Relaxed structures from a DFT study of the Σ13 (320)[001] symmetric tilt grain boundary in CsCl-type RuAl

They can include metastable forms and reference structures, such as a clean host or a free molecule. Learned potentials proposed many of the starting structures, and made any amorphous part.

One form of the boundary (RuAl), relaxed in r2SCAN:
{"group": "Pmc2_1", "cell": {"a": 2.983, "b": 10.755, "c": 23.779}, "sites": [["Al", "2b", 0.5, 0.0037, 0.8254], ["Al", "2b", 0.5, 0.0554, 0.5031], ["Al", "2b", 0.5, 0.0963, 0.1187], ["Al", "2b", 0.5, 0.1367, 0.6715], ["Al", "2b", 0.5, 0.1715, 0.9426], ["Al", "2b", 0.5, 0.2077, 0.4036], ["Al", "2b", 0.5, 0.2426, 0.2228], ["Al", "2b", 0.5, 0.2906, 0.5798], ["Al", "2b", 0.5, 0.3241, 0.051], ["Al", "2b", 0.5, 0.3593, 0.7574], ["Al", "2b", 0.5, 0.3755, 0.3161], ["Al", "2b", 0.5, 0.4018, 0.8815], ["Al", "2b", 0.5, 0.4444, 0.4817], ["Al", "2b", 0.5, 0.4792, 0.1531], ["Ru", "2a", 0, 0.0147, 0.4151], ["Ru", "2a", 0, 0.0457, 0.2096], ["Ru", "2a", 0, 0.0934, 0.5914], ["Ru", "2a", 0, 0.1327, 0.0296], ["Ru", "2a", 0, 0.1529, 0.7587], ["Ru", "2a", 0, 0.1892, 0.3119], ["Ru", "2a", 0, 0.2198, 0.8529], ["Ru", "2a", 0, 0.2481, 0.492], ["Ru", "2a", 0, 0.2853, 0.1374], ["Ru", "2a", 0, 0.3269, 0.6704], ["Ru", "2a", 0, 0.3622, 0.9643], ["Ru", "2a", 0, 0.4082, 0.3948], ["Ru", "2a", 0, 0.4438, 0.241], ["Ru", "2a", 0, 0.4815, 0.5672]]}

One form of the boundary (58 Al and 58 Ru atoms), relaxed in r2SCAN:
116
Lattice="5.9661 0 0 0 10.7555 0 0 0 24.4904" pbc="T T T"
Ru 1.499 6.247 0.559
Ru 4.467 6.247 0.559
Al 0 8.308 0.96
Al 2.983 8.311 0.97
Ru 1.49 10.417 1.22
Ru 4.476 10.417 1.22
Al 0 1.792 1.499
Al 2.983 1.786 1.493
Ru 1.504 3.883 1.998
Ru 4.462 3.883 1.998
Al 0 5.873 2.743
Al 2.983 5.876 2.784
Ru 1.487 7.879 3.08
Ru 4.479 7.879 3.08
Al 0 9.976 3.22
Al 2.983 9.972 3.227
Ru 1.499 1.387 3.527
Ru 4.467 1.387 3.527
Al 0 3.441 3.907
Al 2.983 3.453 3.983
Ru 1.474 5.295 5.022
Ru 4.492 5.295 5.022
Al 0 0.817 5.314
Al 2.983 0.865 5.346
Al 0 7.454 5.29
Al 2.983 7.457 5.261
Ru 1.496 9.606 5.305
Ru 4.47 9.606 5.305
Ru 2.983 3.347 6.506
Al 0 3.456 6.545
Ru 1.458 1.323 7.147
Ru 4.508 1.323 7.147
Al 0 9.836 7.382
Al 2.983 9.873 7.379
Ru 1.498 7.747 7.478
Ru 4.468 7.747 7.478
Al 2.983 5.73 7.662
Al 0 5.784 7.855
Ru 1.506 3.746 8.577
Ru 4.46 3.746 8.577
Al 2.983 1.623 9.141
Al 0 1.63 9.162
Ru 1.498 10.256 9.386
Ru 4.469 10.256 9.386
Al 0 8.139 9.632
Al 2.983 8.14 9.623
Ru 1.499 6.058 10.015
Ru 4.467 6.058 10.015
Al 2.983 4.064 10.736
Al 0 4.069 10.77
Ru 1.497 2.022 11.123
Ru 4.469 2.022 11.123
Al 0 10.666 11.427
Al 2.983 10.662 11.434
Ru 1.49 8.559 11.728
Ru 4.476 8.559 11.728
Al 0 6.52 12.115
Al 2.983 6.52 12.107
Ru 1.499 4.508 12.804
Ru 4.467 4.508 12.804
Al 0 2.447 13.206
Al 2.983 2.444 13.215
Ru 1.49 0.339 13.465
Ru 4.476 0.339 13.465
Al 0 8.964 13.744
Al 2.983 8.969 13.738
Ru 1.504 6.872 14.243
Ru 4.462 6.872 14.243
Al 0 4.882 14.988
Al 2.983 4.879 15.029
Ru 1.487 2.876 15.325
Ru 4.479 2.876 15.325
Al 0 0.779 15.465
Al 2.983 0.783 15.472
Ru 1.499 9.369 15.772
Ru 4.467 9.369 15.772
Al 0 7.315 16.152
Al 2.983 7.303 16.228
Ru 1.474 5.46 17.267
Ru 4.492 5.46 17.267
Al 0 3.301 17.535
Al 2.983 3.298 17.507
Ru 1.496 1.15 17.55
Ru 4.47 1.15 17.55
Al 0 9.938 17.559
Al 2.983 9.89 17.591
Al 0 7.3 18.79
Ru 2.983 7.408 18.752
Ru 1.458 9.433 19.392
Ru 4.508 9.433 19.392
Al 0 0.919 19.627
Al 2.983 0.882 19.625
Ru 1.498 3.009 19.724
Ru 4.468 3.009 19.724
Al 2.983 5.026 19.907
Al 0 4.971 20.1
Ru 1.506 7.009 20.822
Ru 4.46 7.009 20.822
Al 0 9.125 21.407
Al 2.983 9.133 21.387
Ru 1.498 0.5 21.632
Ru 4.469 0.5 21.632
Al 0 2.616 21.877
Al 2.983 2.616 21.868
Ru 1.499 4.697 22.26
Ru 4.467 4.697 22.26
Al 0 6.686 23.015
Al 2.983 6.691 22.981
Ru 1.497 8.733 23.369
Ru 4.469 8.733 23.369
Al 0 0.09 23.672
Al 2.983 0.093 23.679
Ru 1.49 2.196 23.974
Ru 4.476 2.196 23.974
Al 0 4.236 24.36
Al 2.983 4.236 24.352

One form of the boundary (30 Al and 30 Ru atoms), relaxed in r2SCAN:
60
Lattice="2.983 0 0 0 10.7555 0 0 0 25.4536" pbc="T T T"
Al 1.492 9.324 0.169
Ru 0 0.658 0.585
Al 1.492 2.693 1.076
Ru 0 4.744 1.426
Al 1.492 6.846 1.69
Ru 0 8.914 2.168
Al 1.492 0.235 2.623
Ru 0 2.249 3.231
Al 1.492 4.304 3.542
Ru 0 6.442 3.764
Al 1.492 8.488 4.125
Ru 0 10.475 4.74
Al 1.492 2.024 5.367
Ru 0 4.096 5.743
Al 1.492 6.102 5.652
Ru 0 0.401 6.972
Al 1.492 8.943 7.063
Ru 0 6.825 7.457
Al 1.492 4.679 7.882
Ru 0 2.551 8.127
Al 1.492 0.554 9.017
Ru 0 9.267 9.117
Al 1.492 7.212 9.58
Ru 0 5.139 9.932
Al 1.492 3.076 10.286
Ru 0 1.034 10.889
Al 1.492 9.676 11.243
Ru 0 7.635 11.659
Al 1.492 5.582 12.046
Ru 0 3.515 12.377
Al 1.492 1.431 12.895
Ru 0 10.097 13.312
Al 1.492 8.062 13.802
Ru 0 6.012 14.153
Al 1.492 3.909 14.417
Ru 0 1.841 14.895
Al 1.492 10.52 15.35
Ru 0 8.507 15.958
Al 1.492 6.452 16.269
Ru 0 4.313 16.491
Al 1.492 2.267 16.852
Ru 0 0.281 17.466
Al 1.492 8.732 18.094
Al 1.492 4.653 18.379
Ru 0 6.659 18.47
Ru 0 10.354 19.699
Al 1.492 1.812 19.79
Ru 0 3.931 20.184
Al 1.492 6.076 20.609
Ru 0 8.205 20.854
Al 1.492 10.202 21.743
Ru 0 1.488 21.844
Al 1.492 3.543 22.307
Ru 0 5.616 22.659
Al 1.492 7.679 23.013
Ru 0 9.722 23.615
Al 1.492 1.079 23.97
Ru 0 3.121 24.386
Al 1.492 5.173 24.773
Ru 0 7.241 25.104

One form of the boundary (RuAl), relaxed in r2SCAN:
{"group": "P2_1", "cell": {"a": 2.983, "b": 23.799, "c": 10.755, "beta": 90.0}, "sites": [["Al", "2a", 0.3976, 0.3746, 0.392], ["Al", "2a", 0.3999, 0.6687, 0.8532], ["Al", "2a", 0.4037, 0.7497, 0.6284], ["Al", "2a", 0.4037, 0.4396, 0.1603], ["Al", "2a", 0.4235, 0.5746, 0.699], ["Al", "2a", 0.4249, 0.5444, 0.3131], ["Al", "2a", 0.4266, 0.4991, 0.9326], ["Al", "2a", 0.4268, 0.6163, 0.0837], ["Al", "2a", 0.4342, 0.4757, 0.5435], ["Al", "2a", 0.4375, 0.6453, 0.4689], ["Al", "2a", 0.4497, 0.3991, 0.783], ["Al", "2a", 0.4563, 0.7177, 0.2325], ["Al", "2a", 0.4789, 0.3202, 0.9936], ["Al", "2a", 0.4937, 0.3098, 0.6181], ["Ru", "2a", 0.0082, 0.8073, 0.195], ["Ru", "2a", 0.0355, 0.2319, 0.5665], ["Ru", "2a", 0.0462, 0.8896, 0.4167], ["Ru", "2a", 0.0653, 0.1313, 0.7271], ["Ru", "2a", 0.0667, 0.9117, 0.0247], ["Ru", "2a", 0.0675, 0.9874, 0.2597], ["Ru", "2a", 0.0687, 0.0606, 0.4931], ["Ru", "2a", 0.0734, 0.2082, 0.9669], ["Ru", "2a", 0.0792, 0.0263, 0.8798], ["Ru", "2a", 0.083, 0.0875, 0.1043], ["Ru", "2a", 0.0878, 0.9574, 0.65], ["Ru", "2a", 0.0882, 0.1637, 0.3369], ["Ru", "2a", 0.1606, 0.2579, 0.1701], ["Ru", "2a", 0.1823, 0.8468, 0.7938]]}

One form of the boundary (62 Al and 62 Ru atoms), relaxed in r2SCAN:
124
Lattice="5.9661 0 0 2.983 10.7555 0 0 0 26.2057" pbc="T T T"
Ru 1.492 1.662 0.228
Ru 4.474 1.662 0.228
Al 2.983 3.779 0.582
Al 5.966 3.778 0.577
Ru 4.481 5.879 1.078
Ru 7.451 5.879 1.078
Al 2.983 7.879 1.734
Al 5.966 7.876 1.768
Ru 4.475 9.891 2.109
Ru 7.457 9.891 2.109
Al 2.983 1.218 2.249
Al 5.966 1.218 2.254
Ru 1.488 3.364 2.586
Ru 4.478 3.364 2.586
Al 2.983 5.424 2.965
Al 5.966 5.426 3.009
Ru 4.465 7.281 3.995
Ru 7.468 7.281 3.995
Al 2.983 9.425 4.338
Al 5.966 9.435 4.33
Ru 1.485 0.832 4.361
Ru 4.481 0.832 4.361
Al 2.983 2.798 4.368
Al 5.966 2.853 4.39
Ru 5.966 5.441 5.519
Al 2.983 5.537 5.583
Ru 1.516 3.378 6.166
Ru 4.45 3.378 6.166
Al 2.983 1.142 6.466
Al 5.966 1.182 6.463
Ru 4.464 9.813 6.561
Ru 7.468 9.813 6.561
Al 5.966 7.826 6.924
Al 2.983 7.84 7.082
Ru 4.497 5.797 7.584
Ru 7.435 5.797 7.584
Al 2.983 3.69 8.175
Al 5.966 3.674 8.162
Ru 1.487 1.58 8.483
Ru 4.479 1.58 8.483
Al 5.966 10.252 8.749
Al 2.983 10.244 8.755
Ru 4.486 8.208 9.151
Ru 7.446 8.208 9.151
Al 2.983 6.171 9.7
Al 5.966 6.163 9.681
Ru 1.488 4.094 10.126
Ru 4.478 4.094 10.126
Al 2.983 2.028 10.568
Al 5.966 2.031 10.58
Ru 4.469 10.71 10.898
Ru 7.463 10.71 10.898
Al 2.983 8.638 11.244
Al 5.966 8.649 11.248
Ru 4.478 6.587 11.7
Ru 7.454 6.587 11.7
Al 2.983 4.509 12.134
Al 5.966 4.506 12.145
Ru 1.497 2.445 12.672
Ru 4.469 2.445 12.672
Al 2.983 0.407 13.039
Al 5.966 0.41 13.043
Ru 4.475 9.093 13.33
Ru 7.457 9.093 13.33
Al 2.983 6.978 13.679
Al 5.966 6.977 13.685
Ru 1.498 4.877 14.181
Ru 4.468 4.877 14.181
Al 5.966 2.877 14.837
Al 2.983 2.879 14.871
Ru 1.492 0.865 15.212
Ru 4.474 0.865 15.212
Al 2.983 9.537 15.357
Al 5.966 9.537 15.352
Ru 4.471 7.391 15.689
Ru 7.461 7.391 15.689
Al 2.983 5.329 16.112
Al 5.966 5.331 16.068
Ru 1.481 3.475 17.098
Ru 4.485 3.475 17.098
Al 2.983 1.32 17.433
Al 5.966 1.33 17.441
Al 2.983 7.902 17.492
Al 5.966 7.957 17.471
Ru 4.468 9.924 17.464
Ru 7.464 9.924 17.464
Ru 2.983 5.315 18.622
Al 5.966 5.219 18.685
Ru 4.499 7.378 19.269
Ru 7.433 7.378 19.269
Al 2.983 9.573 19.565
Al 5.966 9.614 19.569
Ru 1.481 0.943 19.664
Ru 4.485 0.943 19.664
Al 2.983 2.929 20.027
Al 5.966 2.915 20.185
Ru 1.514 4.959 20.687
Ru 4.452 4.959 20.687
Al 2.983 7.081 21.265
Al 5.966 7.066 21.278
Ru 4.47 9.176 21.586
Ru 7.462 9.176 21.586
Al 2.983 0.503 21.852
Al 5.966 0.512 21.858
Ru 1.503 2.548 22.254
Ru 4.463 2.548 22.254
Al 2.983 4.593 22.783
Al 5.966 4.584 22.803
Ru 4.471 6.661 23.229
Ru 7.461 6.661 23.229
Al 2.983 8.725 23.683
Al 5.966 8.728 23.671
Ru 1.486 0.046 24.001
Ru 4.48 0.046 24.001
Al 5.966 2.117 24.347
Al 2.983 2.107 24.351
Ru 1.495 4.168 24.803
Ru 4.471 4.168 24.803
Al 2.983 6.25 25.247
Al 5.966 6.246 25.237
Ru 4.48 8.311 25.775
Ru 7.452 8.311 25.775
Al 2.983 10.346 26.146
Al 5.966 10.349 26.141

The cleaved cell (58 Al and 58 Ru atoms, net moment 4.1 μB), relaxed in r2SCAN:
116
Lattice="5.9661 0 0 0 10.7555 0 0 0 37.4904" pbc="T T F"
Al 0 0.543 6.971
Al 2.983 0.639 6.974
Ru 1.524 9.405 7.258
Ru 4.442 9.405 7.258
Al 0 7.427 7.681
Al 2.983 7.362 7.699
Ru 1.47 5.338 8.079
Ru 4.496 5.338 8.079
Al 0 3.265 8.415
Ru 2.983 3.32 8.475
Ru 1.477 1.234 8.852
Ru 4.489 1.234 8.852
Al 0 9.835 9.323
Al 2.983 9.872 9.325
Ru 1.497 7.806 9.739
Ru 4.469 7.806 9.739
Al 2.983 5.757 10.145
Al 0 5.774 10.157
Ru 1.483 3.688 10.504
Ru 4.483 3.688 10.504
Al 0 1.628 10.981
Al 2.983 1.63 10.972
Ru 1.493 10.328 11.35
Ru 4.473 10.328 11.35
Al 0 8.247 11.764
Al 2.983 8.247 11.772
Ru 1.489 6.151 12.191
Ru 4.477 6.151 12.191
Al 2.983 4.118 12.64
Al 0 4.128 12.702
Ru 1.493 2.077 13.04
Ru 4.474 2.077 13.04
Al 0 10.748 13.408
Al 2.983 10.742 13.413
Ru 1.489 8.657 13.798
Ru 4.478 8.657 13.798
Al 0 6.583 14.232
Al 2.983 6.589 14.218
Ru 1.506 4.537 14.781
Ru 4.461 4.537 14.781
Al 0 2.497 15.169
Al 2.983 2.487 15.171
Ru 1.491 0.417 15.464
Ru 4.476 0.417 15.464
Al 0 9.048 15.784
Al 2.983 9.051 15.782
Ru 1.5 6.952 16.286
Ru 4.466 6.952 16.286
Al 0 4.956 16.952
Al 2.983 4.956 16.997
Ru 1.488 2.949 17.332
Ru 4.478 2.949 17.332
Al 0 0.869 17.475
Al 2.983 0.87 17.481
Ru 1.495 9.464 17.797
Ru 4.472 9.464 17.797
Al 0 7.406 18.178
Al 2.983 7.41 18.227
Ru 1.488 5.556 19.218
Ru 4.478 5.556 19.218
Al 2.983 3.4 19.543
Ru 1.497 1.241 19.579
Ru 4.469 1.241 19.579
Al 0 3.407 19.565
Al 0 10.03 19.578
Al 2.983 9.981 19.601
Al 0 7.275 20.798
Ru 2.983 7.361 20.775
Ru 1.464 9.442 21.375
Ru 4.502 9.442 21.375
Al 0 0.939 21.668
Al 2.983 0.903 21.667
Ru 1.493 3.03 21.778
Ru 4.473 3.03 21.778
Al 2.983 5.004 22.188
Al 0 4.976 22.322
Ru 1.497 7.033 22.82
Ru 4.469 7.033 22.82
Al 0 9.149 23.395
Al 2.983 9.158 23.376
Ru 1.496 0.506 23.67
Ru 4.47 0.506 23.67
Al 0 2.598 23.967
Al 2.983 2.595 23.957
Ru 1.505 4.638 24.4
Ru 4.461 4.638 24.4
Al 2.983 6.67 24.942
Al 0 6.66 24.973
Ru 1.497 8.73 25.348
Ru 4.47 8.73 25.348
Al 0 0.068 25.718
Al 2.983 0.075 25.726
Ru 1.488 2.152 26.086
Ru 4.478 2.152 26.086
Al 0 4.202 26.517
Al 2.983 4.198 26.525
Ru 1.496 6.241 26.978
Ru 4.471 6.241 26.978
Al 0 8.306 27.392
Al 2.983 8.308 27.396
Ru 1.49 10.386 27.75
Ru 4.476 10.386 27.75
Al 0 1.695 28.145
Al 2.983 1.693 28.141
Ru 1.49 3.804 28.671
Ru 4.476 3.804 28.671
Al 2.983 5.846 29.013
Al 0 5.85 29.008
Ru 1.493 7.894 29.448
Ru 4.474 7.894 29.448
Al 0 9.919 29.79
Al 2.983 9.923 29.791
Ru 1.488 1.17 30.224
Ru 4.478 1.17 30.224
Al 0 3.106 30.52
Al 2.983 3.101 30.516

The cleaved cell (58 Al and 58 Ru atoms, net moment 4.1 μB), relaxed in r2SCAN:
116
Lattice="5.9661 0 0 0 10.7555 0 0 0 37.4904" pbc="T T F"
Ru 2.983 3.145 6.918
Al 0 3.218 6.909
Ru 1.441 1.215 7.349
Ru 4.526 1.215 7.349
Al 0 9.824 7.751
Al 2.983 9.923 7.767
Ru 1.525 7.826 8.098
Ru 4.442 7.826 8.098
Al 0 5.795 8.52
Al 2.983 5.753 8.518
Ru 1.475 3.706 8.889
Ru 4.492 3.706 8.889
Al 0 1.61 9.447
Al 2.983 1.616 9.419
Ru 1.491 10.31 9.79
Ru 4.475 10.31 9.79
Al 0 8.22 10.144
Al 2.983 8.223 10.158
Ru 1.489 6.137 10.558
Ru 4.477 6.137 10.558
Al 0 4.12 11.106
Al 2.983 4.114 11.057
Ru 1.496 2.065 11.463
Ru 4.471 2.065 11.463
Al 0 10.733 11.831
Al 2.983 10.728 11.834
Ru 1.49 8.641 12.193
Ru 4.476 8.641 12.193
Al 0 6.577 12.603
Al 2.983 6.579 12.588
Ru 1.501 4.538 13.179
Ru 4.465 4.538 13.179
Al 0 2.501 13.585
Al 2.983 2.498 13.592
Ru 1.492 0.416 13.873
Ru 4.475 0.416 13.873
Al 0 9.04 14.183
Al 2.983 9.044 14.18
Ru 1.501 6.94 14.676
Ru 4.465 6.94 14.676
Al 0 4.942 15.357
Al 2.983 4.94 15.396
Ru 1.488 2.941 15.742
Ru 4.479 2.941 15.742
Al 0 0.855 15.88
Al 2.983 0.856 15.886
Ru 1.495 9.448 16.197
Ru 4.472 9.448 16.197
Al 0 7.385 16.572
Al 2.983 7.387 16.622
Ru 1.486 5.537 17.635
Ru 4.48 5.537 17.635
Al 2.983 3.378 17.947
Ru 1.496 1.222 17.981
Ru 4.47 1.222 17.981
Al 0 3.385 17.969
Al 0 10.009 17.982
Al 2.983 9.963 18.003
Al 0 7.286 19.199
Ru 2.983 7.369 19.166
Ru 1.466 9.437 19.783
Ru 4.5 9.437 19.783
Al 0 0.925 20.069
Al 2.983 0.889 20.068
Ru 1.493 3.009 20.178
Ru 4.473 3.009 20.178
Al 2.983 5 20.523
Al 0 4.971 20.669
Ru 1.504 7.022 21.218
Ru 4.462 7.022 21.218
Al 0 9.129 21.801
Al 2.983 9.144 21.786
Ru 1.495 0.486 22.077
Ru 4.471 0.486 22.077
Al 0 2.578 22.366
Al 2.983 2.575 22.352
Ru 1.505 4.632 22.757
Ru 4.462 4.632 22.757
Al 2.983 6.663 23.33
Al 0 6.653 23.354
Ru 1.496 8.724 23.755
Ru 4.471 8.724 23.755
Al 0 0.061 24.139
Al 2.983 0.063 24.147
Ru 1.492 2.144 24.488
Ru 4.474 2.144 24.488
Al 0 4.196 24.865
Al 2.983 4.195 24.873
Ru 1.495 6.232 25.366
Ru 4.471 6.232 25.366
Al 0 8.311 25.793
Al 2.983 8.313 25.796
Ru 1.49 10.393 26.196
Ru 4.476 10.393 26.196
Al 0 1.699 26.588
Al 2.983 1.698 26.587
Ru 1.491 3.758 26.958
Ru 4.475 3.758 26.958
Al 0 5.815 27.421
Al 2.983 5.814 27.426
Ru 1.491 7.881 27.816
Ru 4.475 7.881 27.816
Al 0 9.949 28.23
Al 2.983 9.949 28.231
Ru 1.491 1.325 28.729
Ru 4.475 1.325 28.729
Al 0 3.372 29.003
Al 2.983 3.371 29.002
Ru 1.491 5.396 29.477
Ru 4.475 5.396 29.477
Al 0 7.42 29.858
Al 2.983 7.418 29.858
Ru 1.494 9.434 30.292
Ru 4.473 9.434 30.292
Al 0 0.617 30.581
Al 2.983 0.62 30.581
